Relaxed structures from a DFT study of an extra C atom in amorphous W2N

They can include metastable forms, forms that only their symmetry keeps from distorting, and reference structures, such as a clean host or a free molecule. Many lattices were held, and may come from another functional. Learned potentials proposed many of the starting structures, and made any amorphous part.

A cell of the glass after its guest was taken out (36 N and 72 W atoms), relaxed in r2SCAN:
108
Lattice="11.2979 0.0015 0.185 0.0006 11.2636 0.0506 0.1836 0.0491 11.0177" pbc="T T T"
W 2.951 0.746 0.156
N 3.517 10.045 0.206
N 7.105 7.837 0.572
W 0.014 1.2 0.671
W 10.621 4.26 0.653
N 1.963 8.045 0.721
N 7.127 3.145 0.834
W 6.902 9.894 0.763
N 7.551 0.542 0.985
W 3.44 5.418 0.968
N 1.271 5.171 1.101
W 8.52 6.449 1.116
W 0.248 6.998 1.089
N 8.917 9.66 1.131
W 5.737 1.399 1.346
W 1.515 9.946 1.262
W 1.656 3.138 1.433
W 5.934 4.64 1.572
W 5.596 7.504 1.816
N 10.964 10.723 2.046
W 4.413 10.009 2.089
W 8.363 3.97 2.361
W 9.001 11.252 2.357
N 9.265 2.049 2.557
W 2.878 7.78 2.625
W 10.163 8.822 2.627
N 0.801 1.698 2.681
W 2.976 0.923 2.771
W 3.888 3.307 2.882
N 8.625 7.549 2.998
N 6.497 1.687 3.212
W 1.707 5.329 3.224
W 10.156 5.931 3.284
W 10.618 3.217 3.533
W 0.542 11.082 3.622
W 4.506 5.78 3.661
W 7.188 6.252 3.686
W 7.447 9.261 3.721
W 5.536 0.163 3.991
W 0.702 7.986 4.177
W 6.18 3.395 4.349
N 8.413 11.031 4.293
W 8.277 1.823 4.388
W 1.539 2.671 4.495
W 2.815 9.837 4.535
W 5.07 8.315 4.572
N 2.184 0.67 4.725
W 8.484 4.592 5.238
W 9.384 7.448 5.191
W 0.248 5.205 5.347
N 6.283 9.917 5.254
W 9.9 10.008 5.303
W 2.84 6.957 5.448
N 0.779 9.799 5.356
W 3.349 4.283 5.457
W 3.88 1.566 5.556
N 7.642 6.562 6.038
W 10.413 2.681 6.115
W 5.694 5.858 6.165
N 6.814 3.92 6.306
W 0.722 0.485 6.357
N 8.563 1.545 6.371
W 4.663 10.434 6.477
W 7.175 8.537 6.586
N 8.644 9.992 6.985
N 9.432 4.248 7.115
W 1.938 9.207 7.058
N 5.09 1.187 7.239
W 5.199 3.332 7.312
W 1.575 3.43 7.37
W 0.725 6.586 7.535
N 2.708 7.339 7.474
W 9.661 0.372 7.578
W 9.14 6.227 7.596
W 4.699 7.878 7.666
W 8.114 2.843 7.86
W 10.114 8.702 7.885
N 5.92 9.605 7.869
N 1.275 1.337 8.046
W 3.373 5.432 7.977
W 3.247 0.825 8.194
N 7.535 5.796 8.757
N 2.417 10.062 8.819
W 10.48 3.962 8.86
W 7.666 10.097 8.875
N 6.569 3.516 9.033
N 8.087 1.227 9.121
W 5.936 1.482 9.218
N 9.919 10.408 9.231
W 5.636 5.513 9.28
W 4.531 10.12 9.295
W 0.614 10.876 9.34
N 5.631 7.482 9.524
W 7.796 7.677 9.639
W 1.223 2.377 9.739
W 3.672 3.292 9.833
W 1.362 8.347 9.767
W 1.557 5.181 9.958
N 3.131 6.436 10.021
W 10.426 6.519 9.974
N 6.223 10.825 10.168
W 8.082 4.593 10.362
N 10.536 2.538 10.547
W 10.129 9.053 10.677
N 4.845 1.973 10.84
W 4.037 8.041 10.803
W 8.624 2.002 10.861
N 4.955 4.543 10.869

A cell of the glass after its guest was taken out (36 N and 72 W atoms), relaxed in r2SCAN:
108
Lattice="11.2979 0.0015 0.185 0.0006 11.2636 0.0506 0.1836 0.0491 11.0177" pbc="T T T"
W 3.017 0.764 0.15
N 3.513 10.062 0.201
W 10.606 4.226 0.598
N 7.082 7.821 0.586
W 6.803 9.866 0.638
N 1.942 8.074 0.734
W 11.296 1.16 0.801
N 7.143 3.166 0.815
N 7.559 0.502 1.017
W 3.416 5.411 0.956
N 1.244 5.158 1.108
W 0.244 6.977 1.125
W 8.55 6.473 1.165
W 5.777 1.414 1.342
W 1.583 9.964 1.321
W 1.643 3.128 1.405
W 5.893 4.621 1.57
N 8.615 9.619 1.562
W 5.558 7.462 1.811
N 11.01 10.652 1.988
W 4.465 10.004 2.062
W 8.34 4.011 2.344
W 9.147 0.098 2.371
N 9.239 2.147 2.534
N 0.823 1.692 2.645
W 2.873 7.761 2.615
W 10.165 8.812 2.675
W 2.986 0.932 2.76
W 3.872 3.312 2.881
N 8.638 7.491 3.116
N 6.549 1.685 3.201
W 1.665 5.306 3.254
W 10.18 5.911 3.323
W 10.63 3.227 3.529
W 7.498 9.291 3.591
W 0.518 11.115 3.62
W 4.481 5.775 3.665
W 7.169 6.22 3.689
W 5.525 0.193 3.976
W 0.722 7.967 4.216
N 8.422 11.032 4.295
W 8.276 1.834 4.394
W 6.127 3.346 4.372
W 1.541 2.65 4.49
W 5.077 8.343 4.526
W 2.825 9.831 4.491
N 2.172 0.65 4.713
W 8.464 4.557 5.192
W 9.405 7.47 5.225
N 6.299 9.929 5.179
W 9.893 10.029 5.303
W 2.832 6.954 5.446
N 0.799 9.785 5.352
W 3.338 4.287 5.456
W 0.184 5.166 5.492
W 3.861 1.568 5.551
N 7.636 6.592 6.018
W 10.46 2.604 6.1
W 5.695 5.869 6.149
N 6.842 3.928 6.319
W 0.704 0.441 6.388
N 8.606 1.571 6.383
W 7.15 8.57 6.506
W 4.655 10.432 6.46
N 9.682 4.329 6.917
N 8.648 9.986 6.992
W 1.994 9.251 7.054
N 5.094 1.191 7.233
W 5.196 3.345 7.279
W 1.728 3.348 7.386
N 2.72 7.366 7.471
W 9.621 0.357 7.636
W 9.141 6.185 7.573
W 0.736 6.648 7.568
W 4.702 7.879 7.642
W 8.173 2.95 7.848
N 5.917 9.61 7.835
W 3.361 5.453 7.982
W 10.111 8.682 7.951
N 1.273 1.281 8.074
W 3.254 0.815 8.188
N 7.526 5.826 8.721
W 10.541 3.98 8.801
W 7.669 10.001 8.86
N 2.385 10.064 8.853
N 6.61 3.544 9.032
N 8.154 1.317 9.064
W 5.969 1.534 9.18
W 5.639 5.497 9.246
W 4.527 10.102 9.291
N 9.826 10.343 9.317
W 0.513 10.841 9.338
N 5.602 7.461 9.523
W 1.235 2.373 9.727
W 7.754 7.638 9.678
W 3.682 3.3 9.818
W 1.27 8.398 9.835
W 1.551 5.177 9.959
N 3.099 6.454 10.026
W 10.405 6.546 9.995
N 6.236 10.89 10.065
W 8.12 4.602 10.361
N 10.529 2.513 10.47
N 4.887 1.995 10.82
W 4.019 8.043 10.795
W 9.981 8.996 10.841
W 8.625 1.97 10.871
N 4.955 4.569 10.853

A cell of the glass after its guest was taken out (36 N and 72 W atoms), relaxed in r2SCAN:
108
Lattice="11.2979 0.0015 0.185 0.0006 11.2636 0.0506 0.1836 0.0491 11.0177" pbc="T T T"
W 3.07 0.771 0.162
N 3.494 10.041 0.174
N 7.255 0.59 0.523
N 7.15 7.837 0.576
W 6.758 9.834 0.572
W 10.656 4.349 0.684
N 1.995 8.03 0.694
N 7.206 3.133 0.764
W 3.454 5.371 0.95
W 10.955 1.206 1.131
N 1.294 5.173 1.102
W 8.56 6.469 1.148
W 0.262 7.051 1.164
W 1.627 9.898 1.322
W 1.672 3.103 1.439
W 5.916 4.561 1.539
W 5.711 1.528 1.551
N 8.53 9.825 1.674
W 5.605 7.4 1.779
W 4.452 9.94 2.025
N 11.087 10.627 2.015
W 8.207 0.481 2.267
W 8.379 4.025 2.319
N 9.38 2.062 2.556
W 2.928 7.743 2.591
W 10.178 8.86 2.614
N 0.791 1.685 2.695
W 3.016 0.894 2.76
W 3.867 3.322 2.94
N 8.653 7.544 3.099
W 1.717 5.33 3.216
W 10.186 5.946 3.328
N 6.783 1.59 3.369
W 10.669 3.319 3.49
W 7.224 6.207 3.642
W 7.579 9.342 3.604
W 0.549 11.051 3.618
W 4.535 5.761 3.662
W 5.479 0.143 3.92
W 0.754 7.989 4.151
N 8.832 11.043 4.22
W 6.195 3.332 4.337
W 8.49 1.93 4.517
W 1.495 2.613 4.53
W 5.156 8.36 4.495
W 2.848 9.815 4.491
N 2.165 0.636 4.733
W 8.56 4.574 5.221
W 9.433 7.51 5.213
N 6.398 9.981 5.182
W 0.296 5.189 5.408
W 2.877 6.955 5.42
N 0.85 9.766 5.386
W 10.043 10.038 5.406
W 3.313 4.29 5.463
W 3.807 1.603 5.587
N 7.686 6.593 6.002
W 5.717 5.885 6.108
W 10.549 2.69 6.223
N 6.793 4.052 6.269
W 0.774 0.479 6.442
N 8.68 1.519 6.418
W 4.68 10.447 6.402
W 7.2 8.549 6.503
N 8.712 9.976 7.017
N 9.505 4.292 7.1
W 1.97 9.196 7.086
N 5.034 1.191 7.235
W 5.178 3.359 7.267
N 2.739 7.308 7.442
W 1.643 3.343 7.463
W 9.182 6.255 7.58
W 0.765 6.601 7.586
W 4.718 7.853 7.59
W 9.666 0.353 7.701
W 8.06 2.978 7.679
N 5.896 9.584 7.782
W 3.402 5.392 7.977
W 10.169 8.716 8.028
W 3.187 0.793 8.2
N 1.237 1.328 8.164
N 7.536 5.755 8.704
W 7.651 9.985 8.815
N 7.943 1.282 8.92
W 10.501 3.969 8.896
N 2.321 10.063 8.854
N 6.537 3.462 8.96
W 5.84 1.46 9.124
W 4.446 10.011 9.217
W 5.632 5.468 9.304
N 9.76 10.39 9.391
W 0.481 10.881 9.351
N 5.637 7.447 9.464
W 7.769 7.626 9.629
W 3.628 3.261 9.801
W 1.251 8.4 9.835
W 1.139 2.256 9.935
N 6.127 10.79 9.947
W 1.564 5.148 9.959
N 3.174 6.371 10.013
W 10.408 6.576 10.025
W 8.099 4.591 10.315
W 8.619 2.018 10.636
N 10.496 2.64 10.646
N 4.928 1.853 10.784
W 4.056 7.987 10.778
N 4.953 4.43 10.852
W 9.925 9.04 10.87

A cell of the glass after its guest was taken out (36 N and 72 W atoms), relaxed in r2SCAN:
108
Lattice="11.2979 0.0015 0.185 0.0006 11.2636 0.0506 0.1836 0.0491 11.0177" pbc="T T T"
W 3.103 0.777 0.165
N 3.503 10.043 0.182
N 7.218 0.614 0.598
N 7.146 7.85 0.575
W 6.762 9.848 0.59
W 10.644 4.348 0.655
N 2.004 8.024 0.698
N 7.201 3.157 0.765
W 3.44 5.372 0.948
W 10.897 1.162 1.149
N 1.28 5.168 1.098
W 8.563 6.486 1.145
W 0.269 7.048 1.164
W 1.663 9.889 1.336
W 1.649 3.1 1.435
W 5.903 4.569 1.542
W 5.644 1.594 1.572
N 8.566 9.821 1.659
W 5.605 7.405 1.777
W 4.477 9.944 2.033
N 11.122 10.595 1.998
W 8.311 0.482 2.223
W 8.37 4.046 2.325
N 9.387 2.115 2.573
W 2.932 7.737 2.601
W 10.188 8.849 2.622
N 0.781 1.679 2.676
W 3.007 0.907 2.753
W 3.845 3.328 2.946
N 8.645 7.55 3.097
W 1.7 5.327 3.225
N 6.803 1.548 3.314
W 10.187 5.956 3.32
W 10.673 3.35 3.502
W 7.217 6.212 3.64
W 7.565 9.343 3.587
W 0.542 11.049 3.62
W 4.525 5.765 3.664
W 5.474 0.146 3.929
W 0.754 7.979 4.165
N 8.819 11.039 4.207
W 6.19 3.307 4.301
W 8.464 1.916 4.491
W 1.478 2.601 4.539
W 5.156 8.361 4.504
W 2.843 9.812 4.483
N 2.153 0.628 4.726
W 8.534 4.581 5.219
W 9.424 7.503 5.212
N 6.401 9.988 5.178
W 0.272 5.199 5.438
W 2.871 6.949 5.429
N 0.844 9.764 5.394
W 10.037 10.025 5.405
W 3.304 4.285 5.465
W 3.799 1.597 5.575
N 7.684 6.59 6.014
W 5.724 5.875 6.1
W 10.529 2.677 6.204
N 6.805 4.002 6.255
W 0.759 0.469 6.448
N 8.664 1.522 6.399
W 4.678 10.443 6.411
W 7.196 8.56 6.495
N 8.704 9.982 7.011
N 9.548 4.299 7.072
W 1.99 9.203 7.083
N 5.037 1.196 7.216
W 5.181 3.361 7.252
W 1.637 3.323 7.479
N 2.741 7.308 7.455
W 9.184 6.241 7.582
W 0.774 6.595 7.602
W 4.723 7.848 7.591
W 9.653 0.37 7.69
W 8.097 2.967 7.727
N 5.896 9.58 7.788
W 3.407 5.382 7.971
W 10.163 8.711 8.017
W 3.192 0.789 8.19
N 1.24 1.319 8.169
N 7.539 5.771 8.707
W 7.66 9.984 8.819
N 7.954 1.277 8.937
W 10.502 3.955 8.9
N 2.333 10.064 8.86
N 6.547 3.479 8.954
W 5.849 1.465 9.106
W 4.455 10.019 9.229
W 5.634 5.464 9.297
W 0.478 10.87 9.345
N 9.765 10.387 9.377
N 5.64 7.444 9.472
W 7.765 7.629 9.637
W 3.631 3.266 9.79
W 1.26 8.409 9.842
W 1.144 2.235 9.957
W 1.567 5.141 9.953
N 3.169 6.371 10.015
W 10.412 6.583 10.023
N 6.145 10.803 9.956
W 8.107 4.613 10.329
W 8.605 2.033 10.65
N 10.49 2.609 10.653
N 4.947 1.871 10.771
N 4.946 4.438 10.85
W 4.057 7.984 10.775
W 9.939 9.045 10.87

A cell of the glass with one added C atom (1 C, 36 N and 72 W atoms), relaxed in r2SCAN:
109
Lattice="11.3429 0.0958 0.1849 0.0939 11.2047 -0.1757 0.1806 -0.1729 11.2109" pbc="T T T"
N 9.057 7.525 0.094
W 5.367 9.244 0.17
W 10.533 6.123 0.315
W 7.601 6.108 0.44
W 11.087 0.329 0.505
W 10.315 3.059 0.549
W 0.785 8.797 0.501
W 1.793 2 0.628
W 2.128 6.334 0.632
W 3.635 3.943 0.826
W 4.98 6.504 0.894
N 10.417 9.676 1.066
W 4.822 1.074 1.252
N 7.267 9.356 1.32
N 3.999 10.435 1.532
N 8.795 0.429 1.579
W 7.579 2.05 1.691
W 0.969 4.328 1.866
W 8.883 8.268 1.911
W 3.32 8.485 1.955
N 1.525 7.787 2.087
W 9.199 5.059 2.301
W 2.099 11.121 2.276
N 9.363 2.931 2.356
W 6.173 4.511 2.622
W 11.235 6.917 2.844
W 6.413 8.155 2.814
W 10.467 10.619 2.801
W 7.556 10.763 2.798
N 5.241 6.36 2.947
W 11.36 2.232 3.049
W 3.105 2.58 3.046
W 3.328 5.447 3.062
N 10.103 8.464 3.512
N 1.228 5.623 3.583
N 0.728 10.143 3.561
W 4.67 10.276 3.585
W 5.687 1.716 3.675
N 7.801 5.23 3.811
N 1.734 1.34 3.926
W 8.233 3.167 4.125
N 9.087 10.97 4.206
W 8.892 6.912 4.37
N 6.246 0.006 4.482
N 6.215 3.489 4.467
N 2.779 4.03 4.494
W 4.148 7.468 4.548
W 10.92 4.901 4.641
N 5.653 8.793 4.696
W 2.085 9.484 4.665
N 10.417 2.934 4.754
W 3.1 0.53 5.326
W 1.126 2.862 5.315
N 2.323 7.627 5.251
W 9.019 9.319 5.394
W 4.457 3.655 5.471
W 9.853 1.178 5.556
W 6.755 5.163 5.56
W 2.181 5.633 5.685
N 8.083 2.053 5.784
N 10.024 7.571 5.883
W 6.633 7.72 6.104
N 0.279 1.344 6.338
N 3.007 2.395 6.313
W 5.788 10.547 6.258
N 9.933 5.089 6.409
N 7.806 10.461 6.461
N 10.459 10.339 6.697
W 1.098 10.836 6.89
W 8.621 3.609 6.952
W 4.588 6.076 7.001
W 4.69 1.604 7.205
N 0.996 6.675 7.229
W 8.835 6.638 7.327
W 2.513 8.119 7.254
W 11.047 8.448 7.281
W 0.183 4.72 7.374
W 7.656 1.076 7.545
W 2.915 3.708 7.862
W 3.424 10.682 8.018
W 10.545 2.177 8.069
W 7.755 9.367 8.141
W 6.115 3.737 8.195
N 7.811 5.017 8.169
N 0.979 3.096 8.403
W 5.17 8.782 8.414
W 10.043 10.834 8.771
N 4.602 6.879 8.891
W 6.65 6.438 8.983
W 1.116 6.824 9.306
W 1.156 9.585 9.291
W 5.881 0.439 9.44
W 1.332 1.241 9.359
W 9.783 7.886 9.467
W 4.085 5.124 9.724
N 6.448 9.739 9.684
W 3.82 2.134 9.797
W 8.858 4.538 9.777
W 8.349 1.96 9.912
N 8.935 9.641 9.94
N 10.358 1.382 10.145
W 1.408 4.134 10.185
W 3.358 7.946 10.209
N 10.753 4.291 10.352
N 6.49 7.297 10.826
W 3.083 10.647 10.811
W 6.215 3.615 11.003
C 6.624 1.494 11.153
W 7.713 10.754 11.16

A cell of the glass after its guest was taken out (36 N and 72 W atoms), relaxed in r2SCAN:
108
Lattice="11.3429 0.0958 0.1849 0.0939 11.2047 -0.1757 0.1806 -0.1729 11.2109" pbc="T T T"
N 9.071 7.538 0.139
W 5.369 9.263 0.136
W 10.538 6.118 0.311
W 7.618 6.114 0.441
W 11.071 0.309 0.509
W 10.312 3.046 0.541
W 0.801 8.803 0.503
W 1.785 2.008 0.627
W 2.127 6.344 0.636
W 3.623 3.968 0.839
W 4.978 6.511 0.864
N 10.424 9.667 1.084
W 4.767 1.155 1.316
N 7.221 9.422 1.309
N 4.041 10.459 1.497
N 8.825 0.447 1.56
W 7.563 2.069 1.581
W 0.961 4.341 1.862
W 8.842 8.312 1.931
W 3.33 8.509 1.94
N 1.538 7.793 2.099
N 9.329 2.929 2.327
W 9.196 5.055 2.295
W 2.118 11.124 2.264
W 6.142 4.496 2.605
W 11.234 6.929 2.845
W 6.378 8.164 2.798
W 10.458 10.631 2.803
W 7.572 10.807 2.773
N 5.251 6.357 2.937
W 3.08 2.597 3.047
W 11.368 2.231 3.051
W 3.329 5.458 3.056
N 10.085 8.473 3.507
N 0.734 10.149 3.545
N 1.224 5.623 3.581
W 4.674 10.267 3.595
W 5.69 1.703 3.689
N 7.795 5.223 3.79
N 1.733 1.337 3.922
W 8.209 3.157 4.105
N 9.079 10.965 4.218
W 8.889 6.911 4.354
N 6.26 -0.002 4.475
N 6.199 3.49 4.467
N 2.771 4.035 4.505
W 10.917 4.903 4.638
W 4.157 7.451 4.564
W 2.09 9.486 4.649
N 10.402 2.951 4.74
N 5.652 8.787 4.696
N 2.318 7.632 5.239
W 3.109 0.538 5.332
W 1.114 2.86 5.327
W 9.01 9.325 5.411
W 9.842 1.199 5.526
W 4.447 3.645 5.476
W 6.753 5.179 5.53
W 2.185 5.639 5.685
N 8.066 2.06 5.779
N 10.018 7.568 5.879
W 6.644 7.721 6.106
W 5.808 10.537 6.246
N 0.256 1.335 6.34
N 2.995 2.391 6.323
N 9.949 5.089 6.416
N 7.817 10.5 6.491
N 10.454 10.311 6.731
W 8.616 3.624 6.932
W 1.09 10.821 6.887
W 4.578 6.061 7
W 4.689 1.597 7.217
N 1.002 6.672 7.222
W 2.514 8.121 7.248
W 8.824 6.607 7.314
W 11.031 8.424 7.294
W 0.202 4.706 7.368
W 7.653 1.115 7.555
W 2.928 3.697 7.878
W 3.435 10.679 8.004
W 10.531 2.165 8.074
W 7.764 9.362 8.141
N 7.803 4.982 8.193
W 6.14 3.651 8.263
N 0.982 3.073 8.4
W 5.173 8.781 8.409
W 10.05 10.837 8.826
N 4.608 6.879 8.887
W 6.645 6.413 8.996
W 1.127 6.814 9.299
W 1.155 9.574 9.295
W 1.314 1.203 9.38
W 5.889 0.463 9.462
W 9.773 7.816 9.471
W 4.087 5.14 9.743
N 6.457 9.744 9.675
W 8.857 4.523 9.796
W 3.9 2.18 9.874
N 8.944 9.563 9.92
W 8.3 1.923 9.984
N 10.394 1.407 10.146
W 1.42 4.115 10.177
W 3.353 7.955 10.197
N 10.76 4.282 10.356
N 6.5 7.309 10.824
W 3.078 10.66 10.798
W 6.24 3.561 11.024
W 7.816 10.762 11.07

A cell of the glass after its guest was taken out (36 N and 72 W atoms), relaxed in r2SCAN:
108
Lattice="11.3429 0.0958 0.1849 0.0939 11.2047 -0.1757 0.1806 -0.1729 11.2109" pbc="T T T"
W 5.368 9.315 0.122
N 9.074 7.544 0.171
W 10.534 6.124 0.341
W 7.599 6.142 0.444
W 11.051 0.317 0.538
W 10.297 3.037 0.524
W 0.796 8.802 0.507
W 1.761 2.033 0.639
W 2.141 6.357 0.643
W 3.616 3.975 0.838
W 4.961 6.527 0.857
N 10.424 9.651 1.108
W 4.773 1.206 1.342
N 7.229 9.488 1.29
N 8.912 0.479 1.46
W 7.584 2.071 1.512
N 4.016 10.518 1.484
W 0.947 4.375 1.887
W 8.805 8.354 1.94
W 3.33 8.566 1.904
N 1.555 7.812 2.118
N 9.31 2.941 2.33
W 9.172 5.039 2.304
W 2.096 11.152 2.296
W 6.105 4.464 2.6
W 6.32 8.176 2.709
W 7.59 10.912 2.74
W 11.238 6.956 2.83
W 10.487 10.648 2.808
N 5.247 6.346 2.919
W 11.343 2.276 3.068
W 3.054 2.622 3.061
W 3.317 5.439 3.071
N 10.048 8.486 3.524
W 4.689 10.317 3.536
N 1.215 5.667 3.605
N 0.726 10.149 3.571
W 5.644 1.715 3.732
N 7.786 5.205 3.799
N 1.72 1.357 3.94
W 8.147 3.123 4.119
N 9.092 10.979 4.228
W 8.896 6.876 4.36
N 6.278 -0.002 4.472
N 6.159 3.522 4.487
N 2.72 4.036 4.519
N 5.681 8.771 4.595
W 2.127 9.434 4.592
N 10.362 3.032 4.731
W 10.896 4.98 4.684
W 4.324 7.308 4.653
W 3.081 0.486 5.332
W 1.068 2.847 5.331
N 2.47 7.626 5.254
W 9.217 9.283 5.38
W 9.834 1.247 5.468
W 4.41 3.675 5.489
W 6.745 5.22 5.54
W 2.201 5.628 5.713
N 7.995 2.011 5.795
N 10.136 7.427 5.852
W 6.745 7.896 6.119
W 5.749 10.621 6.222
N 0.236 1.295 6.312
N 2.966 2.383 6.313
N 7.694 10.001 6.321
N 9.923 4.992 6.483
N 10.492 10.248 6.745
W 1.093 10.787 6.874
W 8.548 3.537 6.968
W 4.592 6.063 7.023
W 4.64 1.615 7.229
N 1.06 6.657 7.25
W 8.846 6.574 7.314
W 2.532 8.14 7.26
W 11.063 8.361 7.305
W 0.214 4.706 7.398
W 7.639 0.925 7.493
W 2.928 3.683 7.907
W 3.428 10.664 8.028
W 10.547 2.141 8.062
N 7.796 4.999 8.181
W 7.788 9.3 8.205
W 6.102 3.708 8.256
N 0.976 3.075 8.406
W 5.193 8.79 8.382
W 10.054 10.827 8.801
N 4.636 6.907 8.905
W 6.662 6.446 9.009
W 1.136 6.817 9.322
W 1.144 9.574 9.302
W 5.901 0.539 9.443
W 1.27 1.185 9.41
W 9.793 7.796 9.501
W 4.093 5.143 9.724
N 6.459 9.798 9.658
W 8.854 4.541 9.792
W 8.292 1.946 9.864
W 3.9 2.186 9.906
N 8.987 9.554 9.96
N 10.38 1.389 10.15
W 1.415 4.119 10.191
W 3.36 7.979 10.192
N 10.753 4.289 10.368
N 6.501 7.351 10.83
W 3.047 10.679 10.831
W 6.25 3.595 11.029
W 7.829 10.786 11.053
